Relaxed structures: Mg15PdC8

A second Pd atom was put on Mg sites at different distances from the first, in Pd-doped Mg2C. All runs used one cell of 24 atoms, in which the atoms and the lattice relaxed.

Mg15PdC8 (F-43m), spin-polarized, relaxed in r2SCAN (our DFT code):
{"group": "F-43m", "cell": {"a": 10.841}, "sites": [["C", "16e", 0.1254, 0.1254, 0.6254], ["C", "16e", 0.1293, 0.1293, 0.1293], ["Mg", "4b", 0, 0, 0.5], ["Mg", "4c", 0.25, 0.25, 0.25], ["Mg", "4d", 0.25, 0.25, 0.75], ["Mg", "24f", 0, 0, 0.244], ["Mg", "24g", 0.0015, 0.25, 0.75], ["Pd", "4a", 0, 0, 0]]}

Mg15PdC8 (F-43m), spin-polarized, relaxed in PBEsol (our DFT code) (doubtful):
{"group": "F-43m", "cell": {"a": 10.833}, "sites": [["C", "16e", 0.1253, 0.1253, 0.6253], ["C", "16e", 0.1283, 0.1283, 0.1283], ["Mg", "4b", 0, 0, 0.5], ["Mg", "4c", 0.25, 0.25, 0.25], ["Mg", "4d", 0.25, 0.25, 0.75], ["Mg", "24f", 0, 0, 0.2441], ["Mg", "24g", 0.0015, 0.25, 0.75], ["Pd", "4a", 0, 0, 0]]}

Mg15PdC8 (F-43m), spin-polarized, relaxed in MS1 (VASP):
{"group": "F-43m", "cell": {"a": 10.846}, "sites": [["C", "16e", 0.1254, 0.1254, 0.6254], ["C", "16e", 0.1294, 0.1294, 0.1294], ["Mg", "4b", 0, 0, 0.5], ["Mg", "4c", 0.25, 0.25, 0.25], ["Mg", "4d", 0.25, 0.25, 0.75], ["Mg", "24f", 0, 0, 0.2443], ["Mg", "24g", 0.002, 0.25, 0.75], ["Pd", "4a", 0, 0, 0]]}

Mg7PdC4 (Immm), close pair, relaxed in r2SCAN (our DFT code):
{"group": "Immm", "cell": {"a": 7.503, "b": 7.795, "c": 10.878}, "sites": [["C", "4e", 0.244, 0.5, 0.5], ["C", "4f", 0.2476, 0, 0.5], ["C", "8l", 0, 0.2371, 0.2414], ["Mg", "4i", 0, 0, 0.1259], ["Mg", "4i", 0, 0, 0.3757], ["Mg", "4j", 0, 0.5, 0.1296], ["Mg", "16o", 0.2408, 0.2516, 0.3744], ["Pd", "4j", 0, 0.5, 0.3813]]}

Mg7PdC4 (Immm), close pair, relaxed in PBEsol (our DFT code):
{"group": "Immm", "cell": {"a": 7.502, "b": 7.78, "c": 10.857}, "sites": [["C", "4e", 0.2478, 0, 0], ["C", "4f", 0.2396, 0.5, 0], ["C", "8l", 0, 0.2389, 0.258], ["Mg", "4i", 0, 0, 0.1244], ["Mg", "4i", 0, 0, 0.3741], ["Mg", "4j", 0, 0.5, 0.3703], ["Mg", "16o", 0.2411, 0.2513, 0.1255], ["Pd", "4j", 0, 0.5, 0.1189]]}

Mg7PdC4 (Immm), close pair, relaxed in MS1 (VASP):
{"group": "Immm", "cell": {"a": 7.504, "b": 7.8, "c": 10.872}, "sites": [["C", "4e", 0.2436, 0.5, 0.5], ["C", "4f", 0.2478, 0, 0.5], ["C", "8l", 0, 0.2371, 0.2415], ["Mg", "4i", 0, 0, 0.1258], ["Mg", "4i", 0, 0, 0.376], ["Mg", "4j", 0, 0.5, 0.1299], ["Mg", "16o", 0.2407, 0.2515, 0.3744], ["Pd", "4j", 0, 0.5, 0.382]]}

Mg7PdC4 (Amm2), middle pair, relaxed in r2SCAN (our DFT code):
{"group": "Amm2", "cell": {"a": 3.724, "b": 7.845, "c": 10.927}, "sites": [["C", "2a", 0, 0, 0.0037], ["C", "2a", 0, 0, 0.5036], ["C", "4e", 0.5, 0.2398, 0.2427], ["Mg", "2b", 0.5, 0, 0.1342], ["Mg", "2b", 0.5, 0, 0.3886], ["Mg", "2b", 0.5, 0, 0.6446], ["Mg", "4d", 0, 0.2405, 0.8609], ["Mg", "4d", 0, 0.2453, 0.6122], ["Pd", "2b", 0.5, 0, 0.8936]]}

Mg7PdC4 (Amm2), middle pair, relaxed in PBEsol (our DFT code):
{"group": "Amm2", "cell": {"a": 3.72, "b": 7.834, "c": 10.915}, "sites": [["C", "2a", 0, 0, 0.0014], ["C", "2a", 0, 0, 0.5037], ["C", "4e", 0.5, 0.2407, 0.2434], ["Mg", "2b", 0.5, 0, 0.135], ["Mg", "2b", 0.5, 0, 0.3893], ["Mg", "2b", 0.5, 0, 0.6456], ["Mg", "4d", 0, 0.2407, 0.8605], ["Mg", "4d", 0, 0.2455, 0.6114], ["Pd", "2b", 0.5, 0, 0.8944]]}

Mg7PdC4 (Amm2), middle pair, relaxed in MS1 (VASP):
{"group": "Amm2", "cell": {"a": 3.711, "b": 7.88, "c": 10.948}, "sites": [["C", "2a", 0, 0, 0.0042], ["C", "2a", 0, 0, 0.5044], ["C", "4e", 0.5, 0.2392, 0.2423], ["Mg", "2b", 0.5, 0, 0.1355], ["Mg", "2b", 0.5, 0, 0.3904], ["Mg", "2b", 0.5, 0, 0.6463], ["Mg", "4d", 0, 0.2401, 0.8592], ["Mg", "4d", 0, 0.2451, 0.6107], ["Pd", "2b", 0.5, 0, 0.8949]]}

Mg7PdC4 (Fd-3m), far pair, relaxed in r2SCAN (our DFT code):
{"group": "Fd-3m", "origin": 2, "cell": {"a": 10.821}, "sites": [["C", "16c", 0, 0, 0], ["C", "16d", 0, 0, 0.5], ["Mg", "8b", 0.125, 0.125, 0.625], ["Mg", "48f", 0.1218, 0.375, 0.375], ["Pd", "8a", 0.125, 0.125, 0.125]]}

Mg7PdC4 (Fd-3m), far pair, relaxed in PBEsol (our DFT code):
{"group": "Fd-3m", "origin": 2, "cell": {"a": 10.804}, "sites": [["C", "16c", 0, 0, 0], ["C", "16d", 0, 0, 0.5], ["Mg", "8b", 0.125, 0.125, 0.625], ["Mg", "48f", 0.1219, 0.375, 0.375], ["Pd", "8a", 0.125, 0.125, 0.125]]}

Mg7PdC4 (Fd-3m), far pair, relaxed in MS1 (VASP):
{"group": "Fd-3m", "origin": 2, "cell": {"a": 10.828}, "sites": [["C", "16c", 0, 0, 0], ["C", "16d", 0, 0, 0.5], ["Mg", "8b", 0.125, 0.125, 0.625], ["Mg", "48f", 0.122, 0.375, 0.375], ["Pd", "8a", 0.125, 0.125, 0.125]]}
